Relaxed structures from a DFT study of these cases:
- MoO2Cl2 adsorbed on a full inhibitor layer of pyridine (bound by pyridine → C5H4N* + H*; 3.8 per nm²) on bare C54-TiSi2(001)
- the reaction MoO2Cl2 → MoOCl2* + O* at a full inhibitor layer of pyridine (bound by pyridine → C5H4N* + H*; 3.8 per nm²) on bare C54-TiSi2(001)
- the reaction MoO2Cl2 → MoO2Cl2* (between the inhibitors) at a full inhibitor layer of pyridine (bound by pyridine → C5H4N* + H*; 3.8 per nm²) on bare C54-TiSi2(001)
- the reaction [C5H4N]* + MoO2Cl2 → Cl* + [C5H4N]MoO2Cl* at a full inhibitor layer of pyridine (bound by pyridine → C5H4N* + H*; 3.8 per nm²) on bare C54-TiSi2(001)
- MoO2Cl2 adsorbed on a full inhibitor layer of pyridine (bound by pyridine → C5H4N* + H*; 3.8 per nm²), less one molecule per cell, on bare C54-TiSi2(001)
- the reaction MoO2Cl2 → MoO2Cl* + Cl* at a full inhibitor layer of pyridine (bound by pyridine → C5H4N* + H*; 3.8 per nm²), less one molecule per cell, on bare C54-TiSi2(001)

They can include metastable forms and reference structures, such as a clean host or a free molecule. Learned potentials proposed many of the starting structures, and made any amorphous part.

A slab (C25Cl2H25MoN5O2Si64Ti32), relaxed in r2SCAN+rVV10 with the first 48 atoms held:
156
Lattice="12.5473 0 0 -1.763 12.492 0 0 0 25" pbc="T T F"
Si 4.962 0.254 6
Ti 2.242 0.781 6
Si 12.07 1.307 6
Si 9.447 1.816 6
Ti 6.727 2.342 6
Si 4.008 2.869 6
Si 1.384 3.377 6
Ti 11.212 3.904 6
Si 8.493 4.43 6
Si 5.869 4.939 6
Ti 3.15 5.465 6
Si 0.43 5.992 6
Si 10.354 6.5 6
Ti 7.634 7.027 6
Si 4.915 7.553 6
Si 2.292 8.062 6
Ti -0.428 8.588 6
Si 9.4 9.115 6
Si 6.776 9.623 6
Ti 4.057 10.15 6
Si 1.338 10.676 6
Si -1.286 11.184 6
Ti 8.542 11.711 6
Si 5.822 12.238 6
Ti 0 0 8.127
Si 9.828 0.527 8.127
Si 7.204 1.035 8.127
Ti 4.485 1.562 8.127
Si 1.765 2.088 8.127
Si 11.689 2.596 8.127
Ti 8.97 3.123 8.127
Si 6.25 3.65 8.127
Si 3.627 4.158 8.127
Ti 0.907 4.684 8.127
Si 10.735 5.211 8.127
Si 8.112 5.719 8.127
Ti 5.392 6.246 8.127
Si 2.673 6.773 8.127
Si 0.049 7.281 8.127
Ti 9.877 7.808 8.127
Si 7.158 8.334 8.127
Si 4.534 8.842 8.127
Ti 1.815 9.369 8.127
Si -0.905 9.896 8.127
Si 9.019 10.404 8.127
Ti 6.299 10.931 8.127
Si 3.58 11.457 8.127
Si 0.956 11.965 8.127
Si 3.546 0.543 10.247
Si 0.918 1.027 10.227
Si 8.062 2.035 10.235
Si 8.964 6.745 10.222
Si 6.271 7.328 10.239
Si 0.861 8.316 10.247
Ti 8.124 9.348 10.226
Ti 6.266 0.015 10.334
Si 5.387 2.596 10.265
Ti 2.656 3.16 10.32
Si -0.047 3.664 10.288
Si 9.886 4.155 10.276
Ti 7.197 4.643 10.269
Si 4.472 5.239 10.29
Si 1.827 5.723 10.273
Ti -0.88 6.242 10.311
Si 10.837 8.82 10.309
Si 5.399 9.881 10.295
Si 2.764 10.419 10.288
Ti 0.044 10.93 10.279
Si 9.888 11.412 10.254
Si 7.221 11.932 10.28
Ti 10.766 1.548 10.392
Ti 3.575 7.831 10.431
Si 6.814 6.107 12.199
Si 8.678 7.983 12.223
Si 11.395 0.07 12.343
Si 3.33 1.812 12.252
Si 7.793 3.189 12.275
Si 0.573 9.584 12.349
Ti 8.579 0.707 12.438
Ti 0.521 2.281 12.39
Si -0.357 4.858 12.416
Ti 9.356 5.455 12.44
Ti 1.361 7.032 12.419
Si 7.821 10.651 12.351
Si 4.899 11.085 12.367
Si -0.287 12.347 12.365
Si 5.94 1.459 12.525
Ti 5.07 3.959 12.524
Si 4.002 6.321 12.465
Ti 10.478 10.142 12.491
Ti 2.239 11.761 12.485
Si 10.366 3.023 12.598
Si 11.226 7.498 12.564
Ti 6.007 8.541 12.608
Si 3.122 9.273 12.633
Si 2.248 4.507 12.651
H -0.457 10.039 13.492
H 5.742 11.871 13.482
H 7.133 9.927 13.557
H 0.666 11.85 13.591
C 5.631 0.962 14.347
O 5.305 4.285 14.317
N 9.399 1.184 14.391
C 10.185 2.31 14.36
N 1.261 2.583 14.366
C 2.098 3.666 14.402
Mo 5.702 6.16 14.383
H 4.023 6.406 14.42
N 1.935 7.636 14.444
C 10.85 7.915 14.406
O 5.865 8.04 14.409
C 2.855 8.645 14.418
N 10.32 9.173 14.463
N 2.964 12.44 14.461
Cl 8.347 5.469 14.701
H 0.431 0.958 15.335
H 6.804 2.44 15.366
C 6.117 1.609 15.481
C 1.083 1.817 15.457
C 10.678 2.841 15.549
H 11.279 3.742 15.504
H 11.353 6.158 15.511
H 4.231 9.834 15.539
H 6.802 12.157 15.519
C 9.176 0.561 15.563
C 2.714 4.003 15.607
H 0.939 6.226 15.568
C 1.63 7.057 15.616
C 10.965 7.167 15.571
C 3.468 9.068 15.591
C 9.897 9.677 15.63
H 9.478 10.678 15.595
H 3.381 4.851 15.661
H 1.808 11.267 15.704
C 2.539 12.066 15.678
C 5.675 1.219 16.736
C 1.689 2.107 16.663
C 2.508 3.23 16.74
C 4.756 0.178 16.837
C 9.668 1.04 16.762
C 10.418 2.216 16.759
Cl 5.659 6.032 16.824
C 2.194 7.455 16.812
C 10.509 7.678 16.777
C 3.133 8.48 16.801
C 9.968 8.958 16.81
H 1.522 1.462 17.516
H 6.028 1.736 17.621
H 9.448 0.51 17.68
H 10.797 2.63 17.686
H 3.007 3.496 17.665
H 1.927 6.943 17.727
H 10.545 7.074 17.677
H 3.624 8.787 17.716
H 9.581 9.386 17.726
H 2.613 12.339 17.795

A slab (C25H25N5Si64Ti32), relaxed in r2SCAN+rVV10 with the first 48 atoms held:
151
Lattice="12.5473 0 0 -1.763 12.492 0 0 0 25" pbc="T T F"
Si 4.962 0.254 6
Ti 2.242 0.781 6
Si 12.07 1.307 6
Si 9.447 1.816 6
Ti 6.727 2.342 6
Si 4.008 2.869 6
Si 1.384 3.377 6
Ti 11.212 3.904 6
Si 8.493 4.43 6
Si 5.869 4.939 6
Ti 3.15 5.465 6
Si 0.43 5.992 6
Si 10.354 6.5 6
Ti 7.634 7.027 6
Si 4.915 7.553 6
Si 2.292 8.062 6
Ti -0.428 8.588 6
Si 9.4 9.115 6
Si 6.776 9.623 6
Ti 4.057 10.15 6
Si 1.338 10.676 6
Si -1.286 11.184 6
Ti 8.542 11.711 6
Si 5.822 12.238 6
Ti 0 0 8.127
Si 9.828 0.527 8.127
Si 7.204 1.035 8.127
Ti 4.485 1.562 8.127
Si 1.765 2.088 8.127
Si 11.689 2.596 8.127
Ti 8.97 3.123 8.127
Si 6.25 3.65 8.127
Si 3.627 4.158 8.127
Ti 0.907 4.684 8.127
Si 10.735 5.211 8.127
Si 8.112 5.719 8.127
Ti 5.392 6.246 8.127
Si 2.673 6.773 8.127
Si 0.049 7.281 8.127
Ti 9.877 7.808 8.127
Si 7.158 8.334 8.127
Si 4.534 8.842 8.127
Ti 1.815 9.369 8.127
Si -0.905 9.896 8.127
Si 9.019 10.404 8.127
Ti 6.299 10.931 8.127
Si 3.58 11.457 8.127
Si 0.956 11.965 8.127
Si 3.554 0.525 10.235
Si 5.402 2.587 10.233
Ti 7.203 4.632 10.223
Si 4.462 5.224 10.227
Si 8.952 6.753 10.218
Ti 8.086 9.349 10.248
Si 0.907 1.029 10.25
Si 8.046 2.067 10.299
Ti 2.679 3.158 10.322
Si -0.034 3.669 10.304
Si 9.893 4.157 10.263
Si 1.805 5.761 10.266
Ti 11.657 6.24 10.312
Si 6.329 7.218 10.283
Si 0.857 8.336 10.254
Si 10.817 8.831 10.326
Si 5.377 9.88 10.257
Si 2.741 10.435 10.282
Ti 0.032 10.932 10.286
Si 9.867 11.419 10.276
Si 7.24 11.941 10.279
Ti 6.277 0.026 10.35
Ti 10.755 1.555 10.405
Ti 3.582 7.839 10.384
Si 3.304 1.757 12.234
Si 8.66 8.002 12.236
Ti 4.969 3.915 12.306
Si 11.424 0.101 12.363
Ti 0.565 2.315 12.431
Si 7.7 3.335 12.39
Si -0.316 4.857 12.429
Ti 9.37 5.482 12.353
Si 6.719 5.848 12.358
Si 4.234 6.411 12.413
Ti 1.408 7.061 12.418
Ti 5.917 8.546 12.393
Si 0.553 9.588 12.369
Si 7.691 10.59 12.409
Si 4.945 11.072 12.376
Si -0.286 12.344 12.388
Ti 8.564 0.686 12.468
Si 11.273 7.504 12.512
Ti 10.429 10.136 12.531
Ti 2.239 11.749 12.488
Si 5.943 1.536 12.562
Si 10.381 3.071 12.591
Si 2.352 4.641 12.554
Si 3.168 9.295 12.597
H -0.504 10.044 13.507
H 5.694 11.903 13.538
H 4.828 7.404 13.592
H 6.99 9.687 13.596
H 0.668 11.833 13.611
C 10.239 2.32 14.338
N 1.511 2.733 14.328
C 2.382 3.802 14.26
C 10.831 7.798 14.349
C 5.658 0.974 14.355
N 9.42 1.215 14.385
N 2.043 7.614 14.43
C 2.961 8.627 14.378
N 2.991 12.44 14.441
N 10.312 9.062 14.475
H 3.845 4.98 15.286
H 11.325 5.973 15.348
H 6.908 2.35 15.413
H 11.497 3.65 15.436
C 3.176 4.128 15.36
H 0.777 1.157 15.45
C 6.195 1.538 15.512
C 1.457 2.002 15.461
C 10.851 2.782 15.503
C 10.912 6.968 15.467
C 3.6 9.053 15.543
H 4.35 9.833 15.468
H 6.859 12.18 15.526
C 9.265 0.561 15.554
H 1.052 6.222 15.585
C 1.754 7.045 15.615
C 9.894 9.495 15.672
H 9.51 10.511 15.705
H 1.88 11.202 15.663
C 2.617 11.997 15.655
C 3.098 3.382 16.528
C 2.222 2.295 16.572
C 9.873 0.97 16.724
C 10.675 2.114 16.706
C 10.435 7.404 16.696
C 4.893 0.021 16.829
C 5.821 1.061 16.758
C 2.325 7.464 16.8
C 3.27 8.491 16.765
C 9.925 8.696 16.803
H 3.717 3.628 17.383
H 2.142 1.67 17.452
H 9.712 0.405 17.634
H 11.162 2.465 17.608
H 10.453 6.746 17.557
H 6.236 1.496 17.661
H 2.046 6.98 17.728
H 3.746 8.835 17.677
H 9.548 9.08 17.742
H 2.796 12.112 17.778
